Relaxed structures: Fm-3m Pt(100) on I4/mmm ZrH2(101)

10 cells of Pt(100) on 8 of ZrH2(101), with [011] along [10-1]; the film is strained by +1.7% and +0.9% in the plane and −2.1% along its normal. The learned potential PET-MAD placed the film on the substrate, for up to three pairs of terminations. DFT then relaxed up to 6 Å on each side of the interface, with the rest of the substrate held and the rest of the film rigid, and the same atoms of each slab alone.

The interface (H64Pt60Zr32), relaxed in r2SCAN+rVV10:
156
Lattice="-4.8123 2.9819 0 -7.391 -11.9277 0 0 0 34.56" pbc="T T F"
H -11.273 -7.457 6.686
H -7.943 -7.457 6.686
H -9.425 -4.475 6.686
H -6.095 -4.475 6.686
H -7.578 -1.493 6.686
H -4.248 -1.493 6.686
H -5.73 1.489 6.686
H -2.4 1.489 6.686
Zr -8.094 -9.432 7.551
Zr -9.576 -6.45 7.551
Zr -6.246 -6.45 7.551
Zr -7.729 -3.468 7.551
Zr -4.399 -3.468 7.551
Zr -5.881 -0.486 7.551
Zr -2.551 -0.486 7.551
Zr -4.033 2.496 7.551
H -9.774 -8.393 8.211
H -6.444 -8.393 8.211
H -7.926 -5.411 8.211
H -4.596 -5.411 8.211
H -6.079 -2.43 8.211
H -2.749 -2.429 8.211
H -4.231 0.552 8.211
H -0.901 0.552 8.211
H -8.32 -9.294 9.579
H -9.803 -6.312 9.579
H -6.473 -6.312 9.579
H -7.955 -3.33 9.579
H -4.625 -3.33 9.579
H -6.107 -0.348 9.579
H -2.777 -0.348 9.579
H -4.259 2.634 9.579
Zr -9.993 -8.256 10.337
Zr -6.663 -8.256 10.337
Zr -8.145 -5.274 10.337
Zr -4.815 -5.274 10.337
Zr -6.297 -2.292 10.337
Zr -2.967 -2.292 10.337
Zr -4.45 0.69 10.337
Zr -1.12 0.69 10.337
H -6.844 -10.207 11.019
H -8.327 -7.225 11.019
H -4.997 -7.224 11.019
H -6.479 -4.243 11.019
H -3.149 -4.243 11.019
H -4.631 -1.261 11.019
H -1.301 -1.261 11.019
H -2.784 1.721 11.019
H -10.177 -8.132 12.419
H -6.853 -8.144 12.421
H -8.333 -5.159 12.418
H -5 -5.15 12.42
H -6.491 -2.181 12.42
H -3.151 -2.172 12.418
H -4.634 0.806 12.421
H -1.31 0.801 12.418
Zr -10.373 -10.068 13.099
Zr -7.057 -10.087 13.102
Zr -8.529 -7.095 13.108
Zr -5.201 -7.093 13.094
Zr -6.688 -4.118 13.106
Zr -3.352 -4.106 13.104
Zr -4.842 -1.142 13.096
Zr -1.503 -1.136 13.109
H -10.17 -6.08 13.833
H -8.322 -3.1 13.849
H -3.145 -0.118 13.819
H -8.68 -9.067 13.883
H -6.826 -6.089 13.897
H -4.989 -3.103 13.872
H -6.462 -0.126 13.895
H -4.615 2.857 13.893
H -7.072 -10.107 15.19
H -10.361 -10.045 15.197
H -8.525 -7.08 15.163
H -5.202 -7.085 15.193
H -6.701 -4.132 15.168
H -3.342 -4.083 15.181
H -4.855 -1.158 15.197
H -1.508 -1.137 15.159
H -4.763 0.883 15.709
H -6.971 -8.055 15.75
H -5.131 -5.088 15.805
H -10.319 -8.069 15.927
H -6.604 -2.085 15.881
H -8.831 -11.018 15.967
Zr -10.158 -6.124 15.997
H -8.488 -5.054 15.959
Zr -8.271 -3.073 16.033
H -3.312 -2.094 15.975
Zr -3.108 -0.132 15.966
Zr -8.632 -9.017 16.111
Zr -6.837 -6.096 16.139
Zr -5.006 -3.169 16.086
Zr -6.438 -0.091 16.137
Zr -4.639 2.805 16.134
Pt -1.716 -1.065 18.142
Pt -8.598 -6.792 18.16
Pt -7.053 -4.291 18.185
Pt -3.261 -3.512 18.238
Pt -7.639 -10.544 18.274
Pt -10.126 -9.149 18.309
Pt -6.2 -8.173 18.295
Pt -4.764 -5.853 18.306
Pt -5.632 -1.886 18.315
Pt -4.189 0.442 18.28
Pt -9.06 -4.788 20.223
Pt -3.696 -1.5 20.233
Pt -2.228 0.876 20.242
Pt -8.151 -8.633 20.277
Pt -10.543 -7.162 20.255
Pt -6.711 -6.246 20.275
Pt -5.198 -3.888 20.272
Pt -7.592 -2.395 20.262
Pt -6.143 0.026 20.279
Pt -4.675 2.381 20.28
Pt -7.698 -10.582 22.201
Pt -10.101 -9.094 22.198
Pt -6.213 -8.196 22.193
Pt -8.635 -6.697 22.203
Pt -4.738 -5.818 22.193
Pt -7.157 -4.318 22.203
Pt -3.265 -3.423 22.202
Pt -5.663 -1.936 22.196
Pt -1.799 -1.033 22.204
Pt -4.187 0.446 22.194
Pt -8.166 -8.641 24.102
Pt -10.572 -7.15 24.102
Pt -6.688 -6.256 24.102
Pt -9.094 -4.765 24.102
Pt -5.21 -3.87 24.102
Pt -7.616 -2.379 24.102
Pt -3.731 -1.485 24.102
Pt -6.138 0.006 24.102
Pt -2.253 0.901 24.102
Pt -4.659 2.392 24.102
Pt -7.7 -10.579 26.021
Pt -10.107 -9.088 26.021
Pt -6.222 -8.194 26.021
Pt -8.629 -6.703 26.021
Pt -4.744 -5.808 26.021
Pt -7.15 -4.317 26.021
Pt -3.266 -3.423 26.021
Pt -5.672 -1.932 26.021
Pt -1.788 -1.037 26.021
Pt -4.194 0.454 26.021
Pt -8.164 -8.639 27.893
Pt -10.57 -7.149 27.893
Pt -6.686 -6.254 27.893
Pt -9.092 -4.763 27.893
Pt -5.208 -3.868 27.893
Pt -7.614 -2.377 27.893
Pt -3.73 -1.483 27.893
Pt -6.136 0.008 27.893
Pt -2.251 0.903 27.893
Pt -4.657 2.394 27.893

The strained slab of Fm-3m Pt(100) alone (Pt60), relaxed in r2SCAN+rVV10:
60
Lattice="-4.8123 2.9819 0 -7.391 -11.9277 0 0 0 23.04" pbc="T T F"
Pt -7.733 -10.561 6.787
Pt -10.139 -9.07 6.787
Pt -6.254 -8.176 6.787
Pt -8.661 -6.684 6.787
Pt -4.777 -5.79 6.787
Pt -7.182 -4.299 6.787
Pt -3.299 -3.404 6.787
Pt -5.704 -1.914 6.787
Pt -1.82 -1.019 6.787
Pt -4.226 0.472 6.787
Pt -8.197 -8.623 8.658
Pt -10.603 -7.132 8.658
Pt -6.719 -6.238 8.658
Pt -9.125 -4.747 8.658
Pt -5.241 -3.852 8.658
Pt -7.647 -2.361 8.658
Pt -3.763 -1.466 8.658
Pt -6.169 0.024 8.658
Pt -2.284 0.919 8.658
Pt -4.691 2.41 8.658
Pt -7.734 -10.562 10.563
Pt -10.14 -9.071 10.563
Pt -6.256 -8.177 10.563
Pt -8.662 -6.686 10.563
Pt -4.777 -5.791 10.563
Pt -7.184 -4.3 10.563
Pt -3.299 -3.405 10.563
Pt -5.705 -1.914 10.563
Pt -1.821 -1.02 10.563
Pt -4.227 0.471 10.563
Pt -8.198 -8.624 12.478
Pt -10.604 -7.133 12.478
Pt -6.72 -6.238 12.478
Pt -9.126 -4.747 12.478
Pt -5.242 -3.853 12.478
Pt -7.648 -2.362 12.478
Pt -3.764 -1.467 12.478
Pt -6.17 0.024 12.478
Pt -2.285 0.918 12.478
Pt -4.691 2.409 12.478
Pt -7.732 -10.562 14.397
Pt -10.139 -9.071 14.397
Pt -6.254 -8.176 14.397
Pt -8.661 -6.685 14.397
Pt -4.776 -5.791 14.397
Pt -7.182 -4.3 14.397
Pt -3.298 -3.405 14.397
Pt -5.704 -1.914 14.397
Pt -1.82 -1.02 14.397
Pt -4.226 0.471 14.397
Pt -8.196 -8.622 16.269
Pt -10.602 -7.131 16.269
Pt -6.718 -6.236 16.269
Pt -9.124 -4.746 16.269
Pt -5.24 -3.851 16.269
Pt -7.646 -2.36 16.269
Pt -3.762 -1.465 16.269
Pt -6.168 0.026 16.269
Pt -2.283 0.92 16.269
Pt -4.689 2.411 16.269
